Relaxed structures from a DFT study of the Σ15 (5-12)[11-2] symmetric tilt grain boundary in fcc Rh

They can include metastable forms and reference structures, such as a clean host or a free molecule. Learned potentials proposed many of the starting structures, and made any amorphous part.

One form of the boundary (Rh68), relaxed in r2SCAN:
68
Lattice="4.6548 0 0 0 8.4984 0 0 0 24.2506" pbc="T T T"
Rh 2.335 1.662 0.129
Rh 1.543 4.231 0.516
Rh 0.773 6.84 0.835
Rh 0.01 0.84 1.163
Rh 3.875 3.38 1.548
Rh 3.098 5.983 1.894
Rh 2.327 0 2.224
Rh 1.557 2.516 2.555
Rh 0.779 5.118 2.901
Rh 4.645 7.659 3.286
Rh 3.882 1.659 3.614
Rh 3.112 4.267 3.933
Rh 2.32 6.837 4.32
Rh 1.544 0.81 4.69
Rh 0.813 3.379 4.918
Rh 0.01 6.021 5.322
Rh 3.843 8.433 5.852
Rh 3.104 2.507 5.989
Rh 2.316 5.173 6.373
Rh 1.496 7.608 6.941
Rh 0.75 1.706 7.014
Rh 4.607 4.292 7.122
Rh 3.091 0.902 8.287
Rh 2.303 3.448 8.287
Rh 3.749 6.722 8.287
Rh 4.607 4.292 9.452
Rh 0.75 1.706 9.56
Rh 1.496 7.608 9.633
Rh 2.316 5.173 10.201
Rh 3.104 2.507 10.586
Rh 3.843 8.433 10.722
Rh 0.01 6.021 11.252
Rh 0.813 3.379 11.656
Rh 1.544 0.81 11.884
Rh 2.32 6.837 12.254
Rh 3.112 4.267 12.641
Rh 3.882 1.659 12.96
Rh 4.645 7.659 13.288
Rh 0.779 5.118 13.674
Rh 1.557 2.516 14.019
Rh 2.327 0 14.35
Rh 3.098 5.983 14.68
Rh 3.875 3.38 15.026
Rh 0.01 0.84 15.411
Rh 0.773 6.84 15.74
Rh 1.543 4.231 16.059
Rh 2.335 1.662 16.446
Rh 3.111 7.688 16.815
Rh 3.842 5.12 17.044
Rh 4.645 2.478 17.448
Rh 0.812 0.065 17.978
Rh 1.55 5.992 18.114
Rh 2.339 3.326 18.498
Rh 3.159 0.89 19.067
Rh 3.905 6.792 19.14
Rh 0.048 4.206 19.247
Rh 0.906 1.777 20.412
Rh 2.352 5.051 20.412
Rh 1.564 7.597 20.412
Rh 0.048 4.206 21.577
Rh 3.905 6.792 21.685
Rh 3.159 0.89 21.758
Rh 2.339 3.326 22.327
Rh 1.55 5.992 22.711
Rh 0.812 0.065 22.847
Rh 4.645 2.478 23.377
Rh 3.842 5.12 23.781
Rh 3.111 7.688 24.01

One form of the boundary (Rh70), relaxed in r2SCAN:
70
Lattice="4.6548 0 0 0 8.4984 0 0 0 24.9632" pbc="T T T"
Rh 3.858 6.838 0
Rh 3.069 0.898 0.396
Rh 2.296 3.448 0.738
Rh 1.534 5.978 1.069
Rh 0.761 0.017 1.397
Rh 4.624 2.62 1.77
Rh 3.853 5.148 2.101
Rh 3.097 7.653 2.433
Rh 2.301 1.783 2.799
Rh 1.525 4.315 3.2
Rh 0.743 6.782 3.537
Rh 4.643 0.884 3.759
Rh 3.865 3.517 4.225
Rh 3.062 5.962 4.608
Rh 2.269 0.026 4.707
Rh 1.485 2.625 5.251
Rh 0.721 5.106 5.935
Rh 4.642 7.725 5.931
Rh 3.778 1.707 5.976
Rh 3.099 5.887 7.246
Rh 2.291 8.464 7.161
Rh 3.938 3.454 7.646
Rh 0.028 0.792 8.117
Rh 0.775 6.684 8.298
Rh 1.593 4.194 8.601
Rh 2.34 1.698 9.046
Rh 3.133 7.553 9.426
Rh 3.912 5.057 9.752
Rh 0.026 2.543 10.075
Rh 0.811 8.434 10.454
Rh 1.59 5.901 10.781
Rh 2.355 3.363 11.104
Rh 3.127 0.805 11.452
Rh 3.917 6.755 11.857
Rh 0.029 4.207 12.165
Rh 0.797 1.66 12.481
Rh 1.585 7.601 12.878
Rh 2.359 5.05 13.22
Rh 3.121 2.521 13.55
Rh 3.894 8.481 13.879
Rh 0.031 5.878 14.252
Rh 0.802 3.35 14.583
Rh 1.558 0.846 14.914
Rh 2.353 6.715 15.281
Rh 3.13 4.183 15.681
Rh 3.912 1.717 16.018
Rh 0.011 7.614 16.241
Rh 0.79 4.982 16.707
Rh 1.593 2.536 17.089
Rh 2.385 8.472 17.188
Rh 3.17 5.873 17.732
Rh 0.013 0.774 18.412
Rh 3.934 3.393 18.417
Rh 0.877 6.791 18.458
Rh 2.363 0.034 19.643
Rh 1.556 2.612 19.728
Rh 0.716 5.044 20.128
Rh 4.627 7.706 20.599
Rh 3.88 1.814 20.78
Rh 3.062 4.304 21.083
Rh 2.315 6.8 21.528
Rh 1.522 0.946 21.907
Rh 0.743 3.441 22.233
Rh 4.629 5.956 22.556
Rh 3.844 0.064 22.936
Rh 3.065 2.597 23.263
Rh 2.3 5.135 23.585
Rh 1.528 7.694 23.933
Rh 0.738 1.744 24.338
Rh 4.625 4.291 24.647

One form of the boundary (Rh138), relaxed in r2SCAN:
138
Lattice="9.3096 0 0 4.6548 8.4984 0 0 0 24.568" pbc="T T T"
Rh 12.377 5.983 0.025
Rh 7.72 5.965 0.059
Rh 6.952 0.012 0.343
Rh 2.301 0.004 0.376
Rh 1.533 2.528 0.695
Rh 6.185 2.55 0.664
Rh 5.409 5.112 1.041
Rh 10.05 5.123 1.065
Rh 4.629 7.67 1.413
Rh 9.264 7.665 1.427
Rh 3.859 1.684 1.743
Rh 8.512 1.682 1.743
Rh 3.095 4.242 2.038
Rh 7.734 4.256 2.098
Rh 11.608 6.858 2.425
Rh 6.943 6.837 2.478
Rh 1.534 0.816 2.842
Rh 6.155 0.855 2.762
Rh 5.43 3.386 3.088
Rh 10.08 3.353 3.068
Rh 4.63 6.019 3.46
Rh 9.275 6.021 3.471
Rh 13.161 8.484 3.921
Rh 8.468 8.442 4.015
Rh 3.088 2.503 4.168
Rh 7.711 2.486 4.159
Rh 11.621 5.11 4.357
Rh 6.917 5.164 4.525
Rh 10.883 7.753 4.879
Rh 5.393 1.713 5.208
Rh 10.042 1.688 5.207
Rh 6.055 7.611 5.156
Rh 9.203 4.245 5.283
Rh 4.57 4.336 5.328
Rh 3.083 0.884 6.502
Rh 7.753 0.888 6.491
Rh 6.968 3.445 6.5
Rh 2.289 3.485 6.492
Rh 10.662 5.952 6.492
Rh 8.13 6.608 6.464
Rh 3.911 6.776 6.832
Rh 9.257 4.223 7.712
Rh 4.656 4.26 7.678
Rh 5.435 1.689 7.799
Rh 10.087 1.685 7.796
Rh 6.212 7.633 7.954
Rh 10.945 7.742 8.129
Rh 6.981 5.14 8.475
Rh 11.686 5.107 8.606
Rh 3.131 2.49 8.831
Rh 7.758 2.477 8.842
Rh 8.552 8.441 9.018
Rh 13.229 8.477 9.083
Rh 4.688 5.998 9.526
Rh 9.331 5.998 9.53
Rh 10.135 3.345 9.932
Rh 5.482 3.367 9.931
Rh 1.585 0.812 10.172
Rh 6.218 0.838 10.243
Rh 7.006 6.822 10.521
Rh 11.665 6.837 10.576
Rh 7.791 4.24 10.91
Rh 3.144 4.238 10.954
Rh 3.915 1.673 11.258
Rh 8.564 1.662 11.257
Rh 4.685 7.649 11.581
Rh 9.322 7.648 11.575
Rh 10.105 5.107 11.932
Rh 5.462 5.103 11.959
Rh 1.587 2.515 12.309
Rh 6.245 2.534 12.343
Rh 7.013 8.486 12.627
Rh 11.663 8.494 12.66
Rh 7.779 5.949 12.948
Rh 12.432 5.97 12.979
Rh 3.915 3.376 13.349
Rh 8.555 3.386 13.325
Rh 4.7 0.833 13.711
Rh 9.336 0.829 13.697
Rh 5.452 6.816 14.027
Rh 10.106 6.814 14.027
Rh 10.87 4.256 14.322
Rh 6.231 4.243 14.382
Rh 2.356 1.64 14.709
Rh 7.022 1.661 14.762
Rh 7.809 7.643 15.046
Rh 12.43 7.682 15.126
Rh 3.884 5.145 15.352
Rh 8.534 5.112 15.372
Rh 9.334 2.479 15.744
Rh 4.69 2.477 15.755
Rh 0.803 0.014 16.205
Rh 5.496 0.057 16.299
Rh 6.254 6.012 16.443
Rh 10.876 5.995 16.452
Rh 2.343 3.388 16.641
Rh 7.047 3.334 16.809
Rh 3.081 0.745 17.163
Rh 7.909 0.888 17.44
Rh 3.922 6.81 17.491
Rh 8.571 6.785 17.492
Rh 9.394 4.163 17.612
Rh 4.762 4.253 17.567
Rh 5.835 1.89 18.748
Rh 3.303 2.547 18.776
Rh 11.675 5.013 18.776
Rh 6.996 5.054 18.784
Rh 6.212 7.611 18.775
Rh 10.882 7.615 18.786
Rh 10.054 1.722 19.116
Rh 9.308 4.239 19.962
Rh 4.708 4.275 19.996
Rh 3.878 6.813 20.08
Rh 8.53 6.81 20.083
Rh 7.752 0.865 20.238
Rh 3.02 0.756 20.413
Rh 6.984 3.358 20.759
Rh 2.279 3.391 20.89
Rh 6.206 6.022 21.126
Rh 10.834 6.008 21.115
Rh 5.412 0.057 21.302
Rh 0.736 0.021 21.367
Rh 4.633 2.5 21.814
Rh 9.276 2.5 21.81
Rh 8.482 5.132 22.215
Rh 3.829 5.153 22.216
Rh 7.746 7.66 22.527
Rh 12.379 7.686 22.456
Rh 6.959 1.676 22.805
Rh 2.3 1.661 22.86
Rh 6.173 4.258 23.194
Rh 10.82 4.26 23.238
Rh 5.401 6.836 23.541
Rh 10.049 6.826 23.542
Rh 9.28 0.849 23.865
Rh 4.642 0.851 23.859
Rh 3.859 3.391 24.216
Rh 8.502 3.395 24.243

One form of the boundary (Rh72), relaxed in r2SCAN:
72
Lattice="4.6548 0 0 0 8.4984 0 0 0 25.578" pbc="T T T"
Rh 2.71 0.847 0.339
Rh 1.945 3.402 0.684
Rh 1.165 5.942 1.042
Rh 0.388 8.48 1.373
Rh 4.284 2.556 1.71
Rh 3.489 5.112 2.077
Rh 2.714 7.621 2.424
Rh 1.973 1.702 2.746
Rh 1.16 4.277 3.123
Rh 0.373 6.792 3.496
Rh 4.312 0.828 3.776
Rh 3.475 3.394 4.098
Rh 2.659 5.961 4.573
Rh 2.001 0.005 4.804
Rh 1.12 2.525 5.139
Rh 0.258 5.063 5.628
Rh 4.501 7.708 5.93
Rh 3.516 1.796 6.136
Rh 2.499 4.138 6.451
Rh 2.499 8.388 7.361
Rh 3.516 6.045 7.676
Rh 4.501 3.459 7.882
Rh 0.258 0.813 8.184
Rh 1.12 6.774 8.672
Rh 2.001 4.254 9.008
Rh 2.659 1.712 9.239
Rh 3.475 7.644 9.714
Rh 4.312 5.077 10.036
Rh 0.373 2.542 10.316
Rh 1.16 0.028 10.689
Rh 1.973 5.951 11.066
Rh 2.714 3.372 11.387
Rh 3.489 0.863 11.735
Rh 4.284 6.805 12.102
Rh 0.388 4.23 12.439
Rh 1.165 1.693 12.77
Rh 1.945 7.652 13.128
Rh 2.71 5.096 13.473
Rh 3.49 2.557 13.831
Rh 4.267 0.019 14.162
Rh 0.371 5.942 14.499
Rh 1.166 3.386 14.866
Rh 1.94 0.877 15.214
Rh 2.682 6.797 15.535
Rh 3.494 4.221 15.912
Rh 4.282 1.707 16.285
Rh 0.343 7.671 16.565
Rh 1.18 5.104 16.887
Rh 1.996 2.537 17.362
Rh 2.654 8.493 17.593
Rh 3.534 5.973 17.928
Rh 4.397 3.436 18.417
Rh 0.154 0.791 18.719
Rh 1.139 6.703 18.925
Rh 2.156 4.36 19.24
Rh 2.156 0.111 20.15
Rh 1.139 2.453 20.465
Rh 0.154 5.04 20.671
Rh 4.397 7.685 20.973
Rh 3.534 1.724 21.461
Rh 2.654 4.244 21.797
Rh 1.996 6.787 22.028
Rh 1.18 0.855 22.503
Rh 0.343 3.422 22.825
Rh 4.282 5.956 23.105
Rh 3.494 8.47 23.478
Rh 2.682 2.548 23.855
Rh 1.94 5.126 24.176
Rh 1.166 7.635 24.524
Rh 0.371 1.693 24.891
Rh 4.267 4.268 25.228
Rh 3.49 6.806 25.559

The cleaved cell (Rh68, net moment 2.2 μB), relaxed in r2SCAN:
68
Lattice="4.6548 0 0 0 8.4984 0 0 0 37.2506" pbc="T T F"
Rh 2.318 3.362 7.009
Rh 3.091 0.85 7.341
Rh 3.861 6.817 7.644
Rh 4.654 4.247 7.927
Rh 0.77 1.677 8.205
Rh 1.552 7.626 8.533
Rh 2.321 5.117 8.888
Rh 3.128 2.565 9.301
Rh 3.913 8.486 9.629
Rh 0.015 5.941 9.967
Rh 0.799 3.414 10.339
Rh 1.572 0.849 10.656
Rh 2.334 6.781 10.991
Rh 3.115 4.238 11.369
Rh 3.891 1.678 11.685
Rh 0.004 7.64 12.02
Rh 0.778 5.106 12.401
Rh 1.552 2.538 12.73
Rh 2.329 0.002 13.07
Rh 3.099 5.983 13.417
Rh 3.878 3.394 13.775
Rh 0.012 0.838 14.133
Rh 0.779 6.834 14.472
Rh 1.55 4.237 14.809
Rh 2.336 1.668 15.166
Rh 3.111 7.695 15.545
Rh 3.845 5.13 15.788
Rh 4.648 2.479 16.175
Rh 0.815 0.071 16.709
Rh 1.558 6.003 16.857
Rh 2.346 3.324 17.228
Rh 3.164 0.891 17.798
Rh 3.914 6.796 17.875
Rh 0.058 4.205 17.982
Rh 0.904 1.779 19.135
Rh 2.352 5.054 19.146
Rh 1.565 7.602 19.147
Rh 0.04 4.215 20.312
Rh 3.898 6.806 20.417
Rh 3.149 0.905 20.497
Rh 2.33 3.336 21.062
Rh 1.544 6.007 21.44
Rh 0.8 0.075 21.585
Rh 4.636 2.484 22.119
Rh 3.838 5.135 22.507
Rh 3.104 7.703 22.744
Rh 2.321 1.673 23.115
Rh 1.53 4.252 23.484
Rh 0.757 6.856 23.823
Rh 4.645 0.86 24.174
Rh 3.857 3.399 24.529
Rh 3.079 5.992 24.876
Rh 2.313 0.008 25.223
Rh 1.545 2.544 25.562
Rh 0.766 5.11 25.882
Rh 4.641 7.644 26.269
Rh 3.885 1.709 26.593
Rh 3.105 4.281 26.911
Rh 2.318 6.813 27.291
Rh 1.567 0.854 27.616
Rh 0.78 3.435 27.943
Rh 4.626 5.982 28.369
Rh 3.859 8.495 28.721
Rh 3.077 2.543 29.042
Rh 2.304 5.11 29.327
Rh 1.516 7.687 29.611
Rh 0.746 1.718 29.905
Rh 4.623 4.227 30.242

The cleaved cell (Rh68, net moment 2.7 μB), relaxed in r2SCAN:
68
Lattice="4.6548 0 0 0 8.4984 0 0 0 37.2506" pbc="T T F"
Rh 2.257 3.39 6.702
Rh 4.614 4.206 7.601
Rh 0.785 1.684 7.949
Rh 1.539 7.669 8.288
Rh 2.305 5.142 8.521
Rh 3.115 2.509 8.888
Rh 3.889 8.497 9.181
Rh 4.631 5.98 9.546
Rh 0.794 3.41 9.963
Rh 1.586 0.826 10.286
Rh 2.324 6.782 10.607
Rh 3.118 4.267 10.98
Rh 3.894 1.7 11.302
Rh 4.652 7.637 11.636
Rh 0.778 5.094 12.011
Rh 1.552 2.529 12.339
Rh 2.335 0.008 12.695
Rh 3.091 5.98 13.021
Rh 3.874 3.383 13.37
Rh 0.013 0.837 13.754
Rh 0.769 6.837 14.073
Rh 1.545 4.242 14.415
Rh 2.336 1.668 14.782
Rh 3.113 7.69 15.157
Rh 3.848 5.125 15.394
Rh 4.647 2.482 15.786
Rh 0.814 0.069 16.322
Rh 1.555 5.995 16.458
Rh 2.341 3.326 16.837
Rh 3.162 0.897 17.416
Rh 3.913 6.796 17.485
Rh 0.049 4.209 17.593
Rh 0.909 1.782 18.752
Rh 2.351 5.053 18.757
Rh 1.565 7.603 18.752
Rh 0.049 4.209 19.923
Rh 3.902 6.806 20.025
Rh 3.156 0.898 20.112
Rh 2.336 3.33 20.672
Rh 1.55 6.013 21.04
Rh 0.803 0.075 21.201
Rh 4.637 2.485 21.733
Rh 3.838 5.139 22.114
Rh 3.106 7.705 22.356
Rh 2.324 1.673 22.736
Rh 1.538 4.248 23.092
Rh 0.772 6.844 23.42
Rh 4.649 0.856 23.786
Rh 3.864 3.41 24.129
Rh 3.09 5.995 24.484
Rh 2.313 0.004 24.842
Rh 1.543 2.552 25.169
Rh 0.771 5.119 25.499
Rh 4.649 7.644 25.889
Rh 3.877 1.69 26.206
Rh 3.106 4.252 26.534
Rh 2.334 6.811 26.909
Rh 1.557 0.872 27.236
Rh 0.786 3.419 27.565
Rh 0.024 5.941 27.924
Rh 3.884 0.022 28.272
Rh 3.086 2.59 28.66
Rh 2.32 5.089 29.013
Rh 1.527 7.636 29.366
Rh 0.764 1.717 29.627
Rh 4.63 4.278 29.904
Rh 3.85 6.811 30.219
Rh 3.081 0.835 30.549
